Relaxed surfaces of MgSnBi2 (I-42d)

Miller indices refer to the conventional cell with roughly a = 6.8 Å, c = 13.5 Å. A slab's termination, or an adsorbate's site, needn't be the most stable one. Unless it was free, the lattice is the bulk crystal's, which may come from another functional.

A (312) slab (24 Bi, 12 Mg and 12 Sn atoms), relaxed in r2SCAN+rVV10 with the first 16 atoms held:
48
Lattice="8.1373 0 0 -2.8941 18.087 0 0 0 25.0814" pbc="T T F"
Mg 5.379 0.799 11.265
Mg 6.69 5.321 11.265
Sn -0.136 9.843 11.265
Sn 1.175 14.365 11.265
Bi 3.98 6.138 11.741
Bi 2.669 1.592 11.779
Bi 5.264 10.691 11.76
Bi -1.562 15.189 11.798
Sn 2.622 4.08 13.283
Sn 3.932 8.602 13.283
Mg 5.243 13.124 13.283
Mg -1.583 17.646 13.283
Bi 6.737 0.375 13.759
Bi -0.115 4.928 13.778
Bi 1.196 9.426 13.816
Bi 2.532 13.917 13.797
Bi 5.26 14.105 7.144
Bi 1.175 0.247 7.643
Bi 2.306 4.544 7.636
Sn 6.1 7.796 7.579
Mg 3.615 12.247 8.451
Sn 4.924 5.265 8.618
Mg 3.761 0.856 8.769
Bi 4.203 9.514 9.078
Bi 6.323 2.781 9.227
Sn 5.258 16.154 9.235
Sn 1.133 2.568 9.441
Mg 2.585 7.089 9.386
Mg -1.525 13.258 9.416
Bi 2.334 16.462 9.491
Bi 0.963 11.966 9.568
Bi -0.148 7.394 9.773
Sn 2.446 16.404 15.331
Sn 6.868 2.826 15.379
Mg 1.592 11.768 15.41
Mg -0.042 7.234 15.532
Bi -1.125 12.686 15.47
Bi 4.135 3.819 15.776
Bi -0.33 17.253 15.83
Bi 5.223 8.172 15.903
Sn 4.932 11.032 16.47
Mg 2.218 1.893 16.756
Mg 3.108 6.331 16.847
Sn -1.373 14.933 17.386
Bi 3.819 15.36 17.747
Bi 2.942 12.468 17.912
Bi -0.063 3.15 18.011
Bi 0.592 6.127 18.124

A (305) slab (24 Bi, 12 Mg and 12 Sn atoms), relaxed in r2SCAN+rVV10 with the first 18 atoms held:
48
Lattice="6.6995 0 0 -3.3497 25.9709 0 0 0 24.5113" pbc="T T F"
Bi -1.675 16.757 10.454
Mg 0 14.434 10.643
Bi 5.056 12.089 10.857
Mg 0 9.745 11.07
Bi 5.025 7.421 11.259
Sn 0 5.057 11.497
Bi 4.993 2.712 11.71
Sn 0 0.368 11.924
Bi 1.675 23.974 12.161
Mg 3.35 21.65 12.35
Bi 1.707 19.306 12.564
Mg 3.35 16.962 12.777
Bi 1.675 14.638 12.966
Sn 3.35 12.273 13.204
Bi 1.643 9.929 13.417
Sn 3.35 7.585 13.63
Bi 1.675 5.22 13.868
Mg 3.35 2.896 14.057
Bi 1.308 23.608 7.274
Bi 1.238 18.648 7.535
Bi 1.454 14.12 8.044
Mg 2.537 21.153 8.088
Bi 1.314 9.538 8.421
Sn 2.803 16.539 8.7
Bi 1.089 4.929 8.818
Sn 2.753 11.798 9.163
Mg 3.145 24.176 9.302
Bi 1.658 0.337 9.472
Mg 2.671 7.21 9.57
Mg 2.899 3.026 9.813
Sn -0.108 23.842 9.772
Bi -1.861 21.43 9.908
Sn 0.004 19.156 10.153
Bi 1.652 0.589 14.293
Bi -1.321 22.026 14.405
Mg 0.207 24.434 14.66
Sn -0.517 14.848 14.835
Sn -0.131 19.4 14.822
Mg -0.589 9.935 15.255
Bi -2.114 17.324 15.437
Mg -0.695 5.406 15.545
Bi 4.744 12.507 15.744
Sn 6.09 0.772 16.053
Sn 3.072 22.008 16.053
Bi 4.533 7.751 16.248
Bi 4.631 3.056 16.713
Bi 2.166 19.371 16.658
Bi 1.691 24.286 17.155

A (001) slab (8 Bi, 4 Mg and 4 Sn atoms), relaxed in r2SCAN+rVV10 with the first 6 atoms held:
16
Lattice="6.6995 0 0 0 6.6995 0 0 0 27.6924" pbc="T T F"
Bi 5.025 1.707 12.192
Bi 1.675 4.993 12.192
Sn 0 0 13.846
Mg 3.35 3.35 13.846
Bi 1.707 1.675 15.5
Bi 4.993 5.025 15.5
Bi 1.953 1.87 8.749
Bi 4.746 4.829 8.749
Mg 0 0 10.055
Mg 0 3.35 10.366
Sn 3.35 0 10.461
Sn 0 3.35 17.175
Mg 3.35 0 17.305
Sn 3.35 3.35 17.936
Bi 5.285 1.553 19.049
Bi 1.414 5.147 19.049
